Relaxed point defects in CaGa2O4 (P21/c)

Each is one defect in a periodic cell, named by the atoms that it adds and removes. Nearby atoms may have rearranged, and its site needn't be the most stable one. Unless it was free, the lattice is the bulk crystal's, which may come from another functional.

O in place of one Ca atom (Ca15Ga32O65, charge +1, atomic moments summing to 0.9 μB), loosely relaxed in r2SCAN:
112
Lattice="7.9676 -8.8062 -0.0122 -7.9676 -8.8062 0.0122 -7.0864 0 -10.5387" pbc="T T T"
O -11.268 -9.203 -10.378
O -13.83 -8.396 -10.264
O -5.524 -14.076 -10.13
O -5.481 -8.19 -10.069
O -4.982 -5.276 -10.093
O -3.263 -10.333 -10.004
O -10.647 -6.304 -9.995
O -5.583 -2.353 -9.936
O -6.085 -11.084 -9.838
Ga -9.561 -9.331 -9.533
Ga -1.655 -9.62 -9.434
Ca -7.16 -15.592 -9.28
Ga -4.893 -9.795 -9.344
Ga -12.832 -9.601 -9.274
Ga -8.95 -3.76 -9.268
Ga -9.201 -12.579 -9.195
Ca -7.118 -6.804 -9.229
O -11.203 -5.718 -9.055
Ga -5.94 -12.705 -9.019
Ca -3.558 -6.819 -8.966
Ga -5.662 -3.93 -9.038
O -7.404 -4.523 -8.686
O -9.638 -10.89 -8.544
O -1.463 -8.024 -8.52
O -9.066 -7.934 -8.484
O -7.633 -13.156 -8.395
O -1.12 -11.012 -8.315
O -2.349 -4.967 -8.337
O -2.195 -13.63 -8.215
O -4.291 -9.319 -7.643
O -12.384 -9.386 -7.528
O -5.547 -6.671 -7.489
O -5.787 -15.469 -7.444
O -5.076 -12.481 -7.387
O -5.164 -3.66 -7.26
O 0.791 -9.207 -7.036
Ca -3.119 -11.167 -6.891
O -7.056 -9.248 -6.942
Ga -0.819 -8.353 -6.805
Ga -8.676 -8.396 -6.733
Ga 2.348 -8.297 -6.652
Ca -3.173 -2.295 -6.726
Ca -7.426 -11.467 -6.577
Ca 0.56 -11.439 -6.611
Ga -5.487 -8.339 -6.641
Ga -1.786 -5.38 -6.612
Ga -5.046 -14.111 -6.494
Ga -1.782 -14.334 -6.445
Ga -5.049 -5.288 -6.367
O -0.638 -6.696 -6.037
O -3.436 -14.775 -5.875
O -8.495 -6.733 -5.942
O -3.388 -5.895 -5.864
O -1.254 -12.671 -5.801
O -1.776 -9.56 -5.777
O -1.308 -3.766 -5.807
O -9.67 -9.564 -5.715
O -5.856 -13.824 -4.83
O -5.297 -8.117 -4.827
O 2.35 -8.04 -4.804
O -3.714 -11.697 -4.728
O -5.871 -5.087 -4.709
O -3.761 -2.925 -4.558
O -6.556 -11.022 -4.5
O 1.325 -10.998 -4.416
Ga -2.126 -12.45 -4.17
Ca 0.407 -6.272 -4.055
Ga -2.078 -3.584 -4.131
Ga -5.309 -12.259 -3.993
Ga -1.707 -9.453 -3.993
Ga -9.488 -9.366 -3.899
Ga -6.256 -9.336 -3.852
Ga -5.397 -3.473 -3.91
Ca -7.635 -6.305 -3.835
Ca -4.038 -15.365 -3.747
Ga 1.591 -9.315 -3.745
Ca -3.885 -6.578 -3.748
O -7.889 -8.572 -3.381
O -2.063 -14.062 -3.271
O -1.872 -5.221 -3.257
O -0.148 -8.572 -3.227
O -1.597 -11.057 -3.067
O 5.197 -8.346 -3.02
O -1.53 -2.208 -3.028
O -2.767 -8.398 -2.862
O -4.735 -12.687 -2.272
O 1.995 -6.574 -2.278
O 0.354 -13.273 -2.158
O 3.02 -12.607 -2.15
O -5.569 -9.693 -2.157
O 2.276 -9.593 -2.053
O -5.477 -6.695 -2.023
O 0.433 -4.097 -1.826
Ga -1.332 -8.08 -1.695
Ga -1.354 -13.77 -1.568
Ca 4.427 -10.875 -1.62
Ca -3.508 -10.809 -1.593
Ga -1.208 -4.877 -1.55
Ca 0.157 -10.994 -1.426
Ga 2.015 -4.926 -1.364
Ca 0.225 -1.794 -1.358
Ga 1.94 -13.856 -1.344
Ga 5.727 -7.916 -1.293
Ga 2.457 -7.972 -1.153
Ga -5.45 -8.223 -1.03
O -1.086 -15.398 -0.812
O -0.912 -6.557 -0.847
O 4.113 -7.43 -0.563
O -2.024 -12.431 -0.501
O -1.447 -9.5 -0.547
O 6.287 -9.52 -0.534
O -2.197 -3.742 -0.499

O in place of one Ca atom (Ca15Ga32O65, charge -1, atomic moments summing to 0.9 μB), loosely relaxed in r2SCAN:
112
Lattice="7.9676 -8.8062 -0.0122 -7.9676 -8.8062 0.0122 -7.0864 0 -10.5387" pbc="T T T"
O -4.72 -13.855 -10.172
O -13.263 -8.221 -10.071
O -5.41 -8.198 -10.101
O -4.925 -5.181 -10.106
O -3.269 -10.328 -9.997
O -11.158 -10.437 -9.949
O -6.045 -2.306 -9.854
O -6.098 -11.096 -9.829
Ga -9.564 -9.66 -9.403
Ga -1.619 -9.67 -9.409
Ga -9.334 -12.642 -9.259
Ga -12.811 -9.819 -9.325
Ga -4.885 -9.799 -9.317
Ca -7.188 -6.976 -9.201
Ga -9.104 -3.93 -9.167
Ga -5.601 -12.706 -9.126
Ga -5.838 -3.952 -9.083
Ca -11.567 -6.779 -9.045
Ca -3.537 -6.782 -9.007
O -7.5 -13.426 -8.8
O -7.487 -4.721 -8.735
O -9.481 -8.056 -8.48
O -1.731 -8.149 -8.385
O -9.066 -11.089 -8.302
O -1.14 -11.089 -8.311
O -2.349 -4.955 -8.254
O -2.302 -13.817 -8.243
O -12.337 -9.423 -7.571
O -4.44 -9.445 -7.562
O -5.329 -15.443 -7.51
O -7.584 -13.763 -7.493
O -5.476 -6.663 -7.541
O -5.185 -12.422 -7.362
O -5.205 -3.643 -7.348
O -7.168 -9.011 -7.175
O 0.822 -9.129 -7.008
Ca -3.082 -11.122 -6.814
Ga -0.816 -8.338 -6.798
Ca -3.135 -2.366 -6.824
Ga -8.831 -8.321 -6.743
Ga -5.544 -8.304 -6.652
Ga 2.416 -8.28 -6.734
Ca -7.451 -11.268 -6.562
Ca 0.542 -11.34 -6.614
Ga -1.8 -14.162 -6.497
Ga -1.726 -5.379 -6.534
Ga -5.076 -14.038 -6.399
Ga -5.061 -5.25 -6.418
O -8.641 -6.694 -5.934
O -0.693 -6.748 -5.886
O -1.219 -12.552 -5.771
O -3.398 -5.744 -5.797
O -3.414 -14.404 -5.671
O -9.634 -9.623 -5.729
O -1.677 -9.604 -5.731
O -1.233 -3.76 -5.748
O 2.634 -8.065 -4.891
O -5.984 -13.806 -4.799
O -5.351 -8.08 -4.849
O -5.978 -5.042 -4.817
O -3.735 -11.609 -4.656
O -3.732 -2.901 -4.703
O -6.545 -10.956 -4.502
O 1.409 -10.968 -4.478
Ga -2.112 -12.359 -4.157
Ga -2.117 -3.609 -4.131
Ga -5.339 -12.25 -4.019
Ga -5.355 -3.467 -4.039
Ga -9.521 -9.392 -3.908
Ga -1.498 -9.359 -3.942
Ga -6.231 -9.296 -3.802
Ga 1.758 -9.281 -3.847
Ca -7.732 -6.333 -3.77
Ca 0.293 -6.307 -3.849
Ca -3.962 -15.311 -3.693
Ca -3.953 -6.508 -3.725
O -7.908 -8.632 -3.399
O 0.093 -8.604 -3.355
O -1.954 -13.95 -3.247
O -1.932 -5.207 -3.197
O -1.564 -10.992 -3.021
O -2.681 -8.292 -3.011
O 5.235 -8.323 -3.016
O -1.589 -2.224 -3.02
O -4.788 -12.676 -2.297
O -5.889 -6.591 -2.296
O 2.062 -6.583 -2.269
O -4.752 -3.902 -2.345
O -5.547 -9.604 -2.094
O 2.429 -9.589 -2.107
O 0.428 -12.937 -1.853
O 0.4 -4.167 -1.873
Ca -3.525 -10.866 -1.629
Ca 4.445 -10.901 -1.584
Ga -1.231 -13.717 -1.539
Ca 0.184 -10.648 -1.479
Ga -1.259 -4.892 -1.476
Ga 2.026 -13.757 -1.424
Ga 2.005 -4.938 -1.375
Ca 0.137 -1.856 -1.405
Ga -2.14 -7.863 -1.293
Ga 5.848 -7.869 -1.29
O -0.822 -15.433 -1.171
Ga -5.438 -7.984 -1.168
Ga 2.575 -7.988 -1.181
O -0.929 -6.576 -0.806
O -3.765 -7.366 -0.622
O 4.211 -7.336 -0.6
O -2.165 -12.523 -0.505
O 6.296 -9.502 -0.517
O -1.582 -9.45 -0.474
O -2.183 -3.71 -0.44

O in place of one Ca atom (Ca15Ga32O65, charge -3, atomic moments summing to 0.9 μB), loosely relaxed in r2SCAN:
112
Lattice="7.9676 -8.8062 -0.0122 -7.9676 -8.8062 0.0122 -7.0864 0 -10.5387" pbc="T T T"
O -4.858 -13.831 -10.135
O -11.205 -10.23 -10.069
O -13.285 -8.181 -10.111
O -5.353 -8.234 -10.083
O -4.842 -5.116 -10.112
O -3.25 -10.417 -10.032
O -6.079 -11.11 -9.865
O -6.035 -2.31 -9.888
Ga -1.627 -9.756 -9.418
Ga -9.623 -9.546 -9.42
Ga -4.852 -9.864 -9.32
Ga -12.853 -9.778 -9.34
Ca -7.161 -7.08 -9.219
Ga -9.065 -3.984 -9.18
Ga -9.128 -12.578 -9.09
Ca -11.601 -6.684 -9.088
Ga -5.844 -3.955 -9.086
Ga -5.863 -12.771 -9.036
Ca -3.34 -6.568 -8.968
O -7.46 -4.832 -8.894
O -9.547 -7.941 -8.481
O -7.535 -13.133 -8.37
O -1.058 -11.151 -8.338
O -9.138 -10.873 -8.272
O -2.268 -13.814 -8.219
O -2.18 -8.531 -8.163
O -1.098 -6.641 -8.133
O -2.551 -4.479 -8.125
O -12.397 -9.483 -7.569
O -5.417 -6.662 -7.58
O -5.284 -15.434 -7.495
O -4.62 -9.632 -7.509
O -5.06 -12.454 -7.358
O -5.353 -3.631 -7.315
O -7.213 -8.919 -7.248
O 0.788 -9.001 -7.141
Ca -3.118 -2.45 -6.892
Ca -3.031 -11.061 -6.842
Ga -8.878 -8.303 -6.763
Ga -0.827 -8.162 -6.826
Ca -7.379 -11.321 -6.749
Ga -5.559 -8.3 -6.699
Ga 2.412 -8.266 -6.75
Ca 0.492 -11.169 -6.554
Ga -1.686 -5.451 -6.615
Ga -1.744 -14.163 -6.483
Ga -4.987 -14.027 -6.396
Ga -5.066 -5.246 -6.43
O -8.608 -6.7 -5.895
O -3.391 -5.723 -5.836
O -1.105 -3.842 -5.763
O -3.345 -14.458 -5.663
O -1.161 -12.561 -5.742
O -9.7 -9.576 -5.729
O -1.471 -9.646 -5.722
O -0.808 -6.797 -5.565
O -5.339 -8.075 -4.892
O 2.635 -8.064 -4.899
O -5.888 -13.839 -4.77
O -5.942 -5.059 -4.794
O -3.687 -11.605 -4.689
O -3.682 -2.934 -4.711
O -6.516 -10.951 -4.577
O 1.474 -10.93 -4.463
Ga -2.039 -3.634 -4.191
Ga -2.07 -12.327 -4.141
Ga -5.304 -12.226 -4.064
Ga -5.319 -3.471 -4.05
Ga -9.511 -9.392 -3.922
Ga -6.214 -9.297 -3.851
Ga -1.42 -9.314 -3.948
Ga 1.81 -9.254 -3.791
Ca -3.924 -6.499 -3.769
Ca 0.333 -6.272 -3.766
Ca -3.935 -15.31 -3.7
Ca -7.739 -6.316 -3.703
O -7.89 -8.65 -3.401
O -1.999 -13.9 -3.19
O 0.152 -8.617 -3.229
O -1.943 -5.187 -3.17
O -1.536 -10.959 -3.009
O -2.659 -8.288 -3.039
O 5.259 -8.333 -2.986
O -1.552 -2.233 -3.046
O -4.792 -12.607 -2.314
O -5.864 -6.557 -2.296
O -4.785 -3.864 -2.324
O 2.159 -6.565 -2.219
O -5.518 -9.579 -2.14
O 2.532 -9.55 -2.084
O 0.406 -12.923 -1.9
O 0.426 -4.174 -1.892
Ca -3.48 -10.871 -1.607
Ca 4.466 -10.929 -1.618
Ga -1.244 -13.678 -1.478
Ga -1.236 -4.887 -1.471
Ga 1.996 -13.724 -1.394
Ca 0.211 -10.618 -1.444
Ga 2.052 -4.897 -1.37
Ca 0.182 -1.847 -1.443
O -0.766 -15.42 -1.275
Ga 5.909 -7.864 -1.277
Ga -2.122 -7.84 -1.329
Ga -5.403 -7.97 -1.189
Ga 2.667 -7.967 -1.114
O -0.88 -6.581 -0.849
O -3.741 -7.299 -0.66
O 6.356 -9.483 -0.469
O -1.56 -9.391 -0.46
O 4.306 -7.325 -0.531
O -2.158 -12.53 -0.391
O -2.175 -3.713 -0.446

O in place of one Ga atom (Ca16Ga31O65, charge +1), loosely relaxed in r2SCAN:
112
Lattice="7.9676 -8.8062 -0.0122 -7.9676 -8.8062 0.0122 -7.0864 0 -10.5387" pbc="T T T"
O -4.954 -14.005 -10.117
O -5.49 -8.219 -10.068
O -5.038 -5.222 -10.092
O -11.228 -10.26 -9.964
O -3.258 -10.34 -9.953
O -13.411 -8.188 -10.046
O -6.1 -11.093 -9.818
O -6.09 -2.264 -9.784
Ga -9.567 -9.65 -9.416
Ga -1.628 -9.63 -9.415
Ga -12.859 -9.785 -9.256
Ga -4.898 -9.802 -9.318
Ga -9.052 -12.699 -9.164
Ca -7.181 -6.881 -9.233
Ga -9.094 -3.868 -9.175
Ca -7.163 -15.734 -9.113
Ga -5.788 -12.744 -9.087
Ga -5.849 -3.935 -9.068
Ca -11.459 -6.748 -9.033
Ca -3.563 -6.741 -8.982
O -7.443 -13.437 -8.585
O -7.515 -4.641 -8.622
O -9.368 -8.04 -8.488
O -1.5 -8.023 -8.492
O -9.102 -11.043 -8.291
O -1.129 -11.026 -8.305
O -2.279 -4.954 -8.27
O -2.333 -13.73 -8.234
O -4.369 -9.361 -7.594
O -5.264 -15.408 -7.451
O -12.339 -9.368 -7.531
O -5.54 -6.668 -7.517
O -5.131 -12.383 -7.358
O -5.166 -3.638 -7.351
O 0.847 -8.967 -7.163
Ca -3.072 -11.128 -6.945
O -7.146 -9.152 -6.877
Ca -7.378 -11.453 -6.764
Ga -0.846 -8.314 -6.761
Ca -3.107 -2.342 -6.838
Ca 0.587 -11.285 -6.67
Ga -8.805 -8.35 -6.723
Ga -5.524 -8.306 -6.631
Ga 2.468 -8.261 -6.614
Ga -1.73 -14.084 -6.527
Ga -1.769 -5.355 -6.527
Ga -4.993 -13.945 -6.362
Ga -5.058 -5.248 -6.427
O -8.646 -6.66 -5.991
O -0.583 -6.658 -6.022
O -1.23 -12.452 -5.756
O -1.752 -9.555 -5.759
O -3.404 -5.84 -5.845
O -1.179 -3.754 -5.767
O -9.822 -9.49 -5.711
O -3.323 -14.037 -5.509
O -5.983 -13.925 -4.821
O -5.242 -8.083 -4.828
O 2.577 -8.016 -4.799
O -5.948 -5.044 -4.811
O -3.704 -2.977 -4.725
O -3.993 -11.48 -4.603
O -6.216 -11.002 -4.622
O 1.476 -10.945 -4.557
Ga -2.217 -12.558 -4.183
O -5.251 -11.937 -4.199
Ga -2.054 -3.556 -4.14
Ga -5.335 -3.462 -4.034
Ga -1.609 -9.394 -3.939
Ga -9.569 -9.308 -3.912
Ca -7.683 -6.305 -3.887
Ca 0.246 -6.342 -3.864
Ga 1.713 -9.299 -3.791
Ga -6.146 -9.227 -3.764
Ca -3.956 -6.425 -3.702
Ca -4.08 -15.142 -3.565
O -7.864 -8.663 -3.524
O 0.011 -8.686 -3.382
O -1.866 -14.058 -3.179
O -1.876 -5.16 -3.215
O -1.819 -11.073 -3.123
O -2.715 -8.233 -3.029
O 5.286 -8.158 -3.001
O -1.599 -2.148 -3.029
O -5.961 -6.638 -2.268
O -4.763 -3.943 -2.325
O -4.471 -13.021 -2.184
O 1.917 -6.633 -2.246
O 2.375 -9.627 -2.07
O -5.6 -9.642 -2.05
O 0.419 -12.979 -1.892
O 0.45 -4.103 -1.831
Ca 4.412 -10.919 -1.561
Ga -1.233 -13.7 -1.464
Ca -3.6 -10.994 -1.53
Ga -1.214 -4.86 -1.488
Ga 2.003 -13.786 -1.4
Ca 0.067 -10.716 -1.416
Ga 2.025 -4.962 -1.39
Ca 0.09 -1.856 -1.354
Ga -2.183 -7.858 -1.297
Ga 2.454 -8.008 -1.152
Ga 5.745 -7.81 -1.243
Ga -5.45 -8.007 -1.131
O -1.001 -6.544 -0.794
O -1.026 -15.341 -0.668
O -3.812 -7.357 -0.596
O 4.093 -7.368 -0.569
O -1.647 -9.458 -0.522
O 6.301 -9.428 -0.508
O -2.054 -12.425 -0.432
O -2.131 -3.657 -0.448

O in place of one Ga atom (Ca16Ga31O65, charge -1), loosely relaxed in r2SCAN:
112
Lattice="7.9676 -8.8062 -0.0122 -7.9676 -8.8062 0.0122 -7.0864 0 -10.5387" pbc="T T T"
O -4.953 -13.978 -10.064
O -3.316 -10.209 -10.08
O -4.841 -5.052 -10.063
O -11.274 -10.202 -9.996
O -13.471 -8.194 -10.033
O -6.094 -11.055 -9.753
O -5.507 -8.079 -9.796
O -6.125 -2.267 -9.73
Ga -1.688 -9.651 -9.451
Ga -9.62 -9.671 -9.358
Ga -4.924 -9.691 -9.306
Ga -9.144 -12.741 -9.154
Ga -12.892 -9.775 -9.239
Ga -9.058 -3.894 -9.19
Ca -7.26 -15.76 -9.131
Ga -5.849 -12.726 -9.064
Ca -7.223 -6.972 -9.072
Ca -3.694 -6.809 -9.121
Ca -11.546 -6.755 -8.955
Ga -5.791 -3.927 -9.002
O -7.509 -13.463 -8.676
O -7.46 -4.621 -8.597
O -1.599 -8.04 -8.526
O -9.505 -8.06 -8.434
O -2.273 -13.784 -8.302
O -9.206 -11.092 -8.258
O -1.224 -11.043 -8.338
O -2.315 -5.069 -8.258
O -5.541 -15.448 -7.511
O -4.351 -9.398 -7.51
O -12.366 -9.348 -7.511
O -5.431 -6.569 -7.411
O -5.18 -12.449 -7.327
O 0.763 -8.986 -7.309
O -5.119 -3.601 -7.307
O -7.131 -9.016 -7.11
Ca 0.559 -11.358 -6.813
Ca -3.122 -11.152 -6.828
Ga -0.907 -8.349 -6.807
Ca -7.434 -11.306 -6.651
Ga -8.801 -8.332 -6.723
Ca -3.163 -2.32 -6.718
Ga -1.758 -14.171 -6.56
Ga -5.501 -8.266 -6.623
Ga 2.346 -8.293 -6.641
Ga -1.799 -5.38 -6.514
Ga -5.043 -14.053 -6.412
Ga -5.041 -5.161 -6.278
O -8.544 -6.662 -6.022
O -0.631 -6.71 -6.016
O -3.387 -14.707 -5.891
O -1.194 -12.579 -5.796
O -9.63 -9.61 -5.71
O -1.713 -9.553 -5.69
O -1.187 -3.79 -5.747
O -3.379 -5.632 -5.61
O 1.501 -10.883 -4.919
O -5.878 -13.843 -4.762
O -5.41 -7.986 -4.794
O 2.456 -8.004 -4.824
O -3.669 -11.804 -4.73
O -5.95 -4.894 -4.691
O -6.473 -10.921 -4.556
O -3.69 -2.846 -4.56
Ga -2.012 -12.374 -4.143
Ga -2.092 -3.655 -4.121
Ga -5.308 -12.229 -4.022
Ga -9.47 -9.453 -3.898
Ga 1.699 -9.397 -3.852
Ga -1.523 -9.314 -3.877
Ca 0.371 -6.359 -3.948
Ca -7.605 -6.288 -3.926
Ca -3.907 -15.362 -3.783
Ga -6.244 -9.27 -3.779
Ga -5.389 -3.24 -3.849
Ca -4.019 -6.36 -3.546
O -7.923 -8.592 -3.371
O 0.097 -8.603 -3.308
O -1.862 -13.992 -3.218
O -1.817 -5.245 -3.19
O 5.264 -8.344 -3.065
O -1.551 -10.982 -3.017
O -1.509 -2.264 -3.002
O -2.714 -8.256 -2.943
O 2.314 -10.467 -2.483
O -4.754 -12.568 -2.286
O 2.281 -6.467 -2.265
O -4.622 -4.179 -2.316
O -6.053 -6.639 -2.203
O -5.599 -9.613 -2.054
O 0.483 -4.207 -1.865
O 0.426 -12.932 -1.795
Ca 4.396 -10.964 -1.622
Ca -3.494 -10.818 -1.557
O 2.957 -7.548 -1.568
Ga -1.249 -13.652 -1.469
Ga -1.191 -4.901 -1.473
Ca 0.206 -10.606 -1.352
Ga 5.815 -7.843 -1.393
Ga 2.014 -13.784 -1.349
Ga 2.114 -4.821 -1.302
Ca 0.092 -1.923 -1.334
Ga -2.21 -7.828 -1.201
Ga -5.502 -8.016 -1.113
O 4.129 -6.957 -0.931
O -1.093 -15.331 -0.714
O -3.87 -7.322 -0.572
O -1.05 -6.526 -0.65
O 6.294 -9.395 -0.523
O -2.006 -3.597 -0.456
O -2.206 -12.482 -0.428
O -1.662 -9.439 -0.442

O in place of one Ga atom (Ca16Ga31O65, charge -3), loosely relaxed in r2SCAN:
112
Lattice="7.9676 -8.8062 -0.0122 -7.9676 -8.8062 0.0122 -7.0864 0 -10.5387" pbc="T T T"
O -4.898 -13.935 -10.13
O -4.958 -5.074 -10.138
O -3.262 -10.379 -9.978
O -13.362 -8.175 -9.997
O -11.224 -10.288 -9.906
O -5.272 -8.062 -9.891
O -6.114 -2.199 -9.758
O -6.116 -11.03 -9.715
Ca -3.497 -6.677 -9.472
Ga -1.642 -9.715 -9.425
Ga -4.864 -9.705 -9.337
Ga -9.587 -9.631 -9.318
Ca -7.17 -15.76 -9.173
Ga -12.846 -9.774 -9.21
Ca -7.008 -6.925 -9.227
Ga -9.062 -12.673 -9.124
Ga -5.792 -12.714 -9.082
Ga -9.086 -3.939 -9.116
Ga -5.823 -3.882 -9.077
Ca -11.495 -6.703 -8.981
O -7.452 -13.483 -8.702
O -1.567 -8.056 -8.577
O -7.456 -4.649 -8.634
O -9.476 -8.026 -8.397
O -1.138 -11.07 -8.28
O -2.3 -4.982 -8.292
O -2.303 -13.77 -8.15
O -9.113 -11.044 -8.216
O -5.446 -15.412 -7.547
O -4.37 -9.464 -7.511
O -12.344 -9.339 -7.481
O -5.424 -6.578 -7.453
O -5.099 -12.445 -7.379
O -5.151 -3.562 -7.358
O 0.788 -8.955 -7.295
O -7.107 -9.011 -7.052
Ca -3.109 -11.183 -6.841
Ga -0.903 -8.321 -6.839
Ca 0.567 -11.342 -6.658
Ga -8.758 -8.293 -6.684
Ga -5.448 -8.262 -6.652
Ga 2.378 -8.244 -6.655
Ca -3.136 -2.302 -6.703
Ca -7.355 -11.345 -6.57
Ga -1.856 -5.331 -6.533
Ga -1.827 -14.172 -6.395
Ga -5.061 -14.022 -6.385
Ga -5.116 -5.146 -6.345
O -0.698 -6.669 -6.078
O -8.608 -6.655 -5.88
O -1.254 -3.734 -5.761
O -1.223 -12.55 -5.709
O -9.654 -9.553 -5.683
O -1.702 -9.547 -5.732
O -3.464 -14.562 -5.644
O -3.445 -5.53 -5.635
O -6.174 -13.556 -4.995
O 2.44 -7.822 -4.887
O 1.566 -10.716 -4.784
O -5.275 -7.998 -4.827
O -6.103 -4.79 -4.815
O -3.732 -11.701 -4.709
O -6.522 -10.83 -4.486
O -3.717 -2.783 -4.527
Ga -2.117 -12.364 -4.085
Ga -2.107 -3.597 -4.105
Ga -5.372 -12.183 -4.026
Ca 0.358 -6.267 -3.975
Ga -9.483 -9.381 -3.868
Ga -1.568 -9.303 -3.911
Ga -5.414 -3.262 -3.879
Ga -6.212 -9.17 -3.779
Ga 1.684 -9.14 -3.837
Ca -7.736 -6.167 -3.721
Ca -3.984 -6.358 -3.586
Ca -3.98 -15.314 -3.422
O -7.902 -8.546 -3.371
O 0.014 -8.528 -3.399
O -1.954 -13.968 -3.203
O -1.826 -5.189 -3.188
O -1.648 -10.937 -3.008
O 5.301 -8.301 -2.967
O -2.735 -8.231 -2.954
O -1.524 -2.217 -2.987
O 1.982 -6.435 -2.473
O -4.626 -4.293 -2.426
O -4.835 -12.583 -2.303
O 2.675 -9.565 -2.32
O -5.939 -6.681 -2.272
O 2.094 -10.922 -2.156
O -5.573 -9.586 -2.044
O 0.314 -13.131 -1.896
O 0.386 -4.043 -1.696
Ca 4.379 -11.022 -1.583
Ca -3.559 -10.871 -1.514
Ga -1.51 -13.94 -1.36
Ga 1.961 -13.809 -1.418
Ga 1.98 -4.983 -1.438
Ga -1.232 -4.862 -1.443
Ca 0.18 -1.81 -1.405
Ga 5.929 -7.804 -1.297
Ca -0.066 -10.93 -1.249
Ga -2.167 -7.839 -1.231
Ga -5.449 -7.993 -1.104
O -0.58 -15.518 -0.885
O 4.82 -6.352 -0.908
O -1.029 -6.523 -0.688
O 6.301 -9.441 -0.499
O -3.808 -7.379 -0.521
O -2.026 -12.41 -0.41
O -1.663 -9.434 -0.419
O -2.225 -3.735 -0.378

O in place of one Ga atom (Ca16Ga31O65, charge -5), loosely relaxed in r2SCAN:
112
Lattice="7.9676 -8.8062 -0.0122 -7.9676 -8.8062 0.0122 -7.0864 0 -10.5387" pbc="T T T"
O -11.376 -10.507 -10.253
O -4.861 -13.985 -10.147
O -3.306 -10.25 -10.076
O -13.605 -8.336 -10.147
O -5.518 -8.288 -10.085
O -4.847 -5.113 -10.077
O -6.07 -11.259 -9.837
O -6.213 -2.274 -9.622
Ga -9.941 -9.662 -9.352
Ga -1.684 -9.691 -9.375
Ga -4.948 -9.91 -9.314
Ga -12.855 -9.845 -9.315
Ga -9.152 -12.705 -9.243
Ca -7.281 -7.068 -9.062
Ca -3.568 -6.79 -9.068
Ga -9.189 -3.987 -9.15
Ga -5.864 -3.981 -9.068
Ga -5.837 -12.963 -8.959
Ca -7.15 -15.913 -8.92
O -7.591 -13.542 -8.765
O -7.525 -4.73 -8.779
O -9.316 -8.072 -8.58
Ca -11.498 -6.971 -8.579
O -1.679 -8.071 -8.476
O -9.263 -11.093 -8.328
O -1.302 -11.132 -8.29
O -2.348 -4.999 -8.302
O -2.37 -13.79 -8.156
O -11.732 -9.328 -7.979
O -5.462 -14.903 -7.738
O -4.393 -9.421 -7.598
O -5.385 -6.645 -7.563
O 0.711 -9.086 -7.477
O -5.347 -12.176 -7.294
O -5.192 -3.635 -7.328
O -7.196 -8.909 -7.17
Ca 0.534 -11.226 -6.756
Ga -0.82 -8.404 -6.807
Ca -3.098 -2.265 -6.766
Ca -3.181 -11.229 -6.713
Ca -7.536 -11.136 -6.659
Ga -5.55 -8.3 -6.686
Ga -8.986 -8.12 -6.696
Ga -1.737 -5.375 -6.599
Ga -1.817 -14.265 -6.422
Ga -5.165 -13.815 -6.357
Ga -5 -5.248 -6.431
O -10.624 -7.186 -6.266
O -0.594 -6.708 -6.114
O -8.173 -6.47 -6.132
O -3.345 -5.762 -5.784
O -1.207 -3.783 -5.795
O -1.174 -12.573 -5.706
O -9.417 -9.699 -5.702
O -1.743 -9.559 -5.703
O -3.504 -13.662 -5.505
O -5.285 -8.034 -4.883
O -6.174 -13.597 -4.827
O -5.775 -5.016 -4.764
O 2.329 -7.831 -4.657
O 1.535 -10.933 -4.65
O -3.594 -2.844 -4.586
O -6.614 -10.814 -4.524
O -3.777 -11.297 -4.394
Ca -3.716 -15.66 -4.273
Ga -2.272 -12.479 -4.189
Ca 0.53 -6.523 -4.074
Ga -1.954 -3.603 -4.113
Ga -5.406 -12.121 -4.017
Ca -7.61 -6.119 -3.952
Ga -5.266 -3.39 -4.035
Ga -1.619 -9.458 -3.874
Ga -9.371 -9.413 -3.899
Ga 1.683 -9.282 -3.851
Ga -6.252 -9.168 -3.814
Ca -3.92 -6.502 -3.73
O -7.901 -8.391 -3.443
O -0.028 -8.719 -3.321
O -1.946 -14.091 -3.239
O -1.879 -5.2 -3.172
O -1.541 -11.129 -3.045
O 5.259 -8.476 -2.987
O -1.408 -2.228 -2.983
O -2.788 -8.352 -2.91
O -4.93 -12.613 -2.295
O -5.805 -6.57 -2.262
O -4.804 -3.815 -2.299
O 2.344 -9.644 -2.105
O -5.651 -9.534 -2.099
O 1.807 -6.572 -2.134
O 0.39 -13.089 -1.969
Ca -3.54 -10.875 -1.742
Ca 4.461 -10.864 -1.618
Ga -1.274 -13.792 -1.513
O 0.338 -4.065 -1.54
Ga 2.026 -13.723 -1.373
Ga -1.272 -4.935 -1.409
Ca 0.026 -10.769 -1.34
Ga 5.728 -7.897 -1.273
Ga 1.961 -4.928 -1.347
Ga 2.415 -8.024 -1.194
Ga -2.246 -7.946 -1.154
Ca 0.205 -1.801 -1.248
Ga -5.482 -7.966 -1.086
O -1.049 -15.433 -0.719
O 4.076 -7.4 -0.65
O -1.087 -6.612 -0.69
O -2.148 -12.519 -0.532
O 6.293 -9.492 -0.466
O -1.752 -9.571 -0.439
O -2.321 -3.776 -0.425
O -3.861 -7.567 -0.334
